Relaxed crystal structures

K2Ag2GeS4 (Fddd), relaxed in r2SCANh:
{"group": "Fddd", "origin": 2, "cell": {"a": 6.378, "b": 13.387, "c": 21.068}, "sites": [["K", "16g", 0.125, 0.125, 0.3123], ["Ag", "16g", 0.125, 0.125, 0.5513], ["Ge", "8a", 0.125, 0.125, 0.125], ["S", "32h", 0.0664, 0.2735, 0.4354]]}

K2Ag2GeSe4 (Fddd), relaxed in r2SCAN:
{"group": "Fddd", "origin": 2, "cell": {"a": 6.668, "b": 13.881, "c": 21.856}, "sites": [["K", "16g", 0.125, 0.125, 0.3114], ["Ag", "16g", 0.125, 0.125, 0.5531], ["Ge", "8a", 0.125, 0.125, 0.125], ["Se", "32h", 0.07, 0.2695, 0.4367]]}
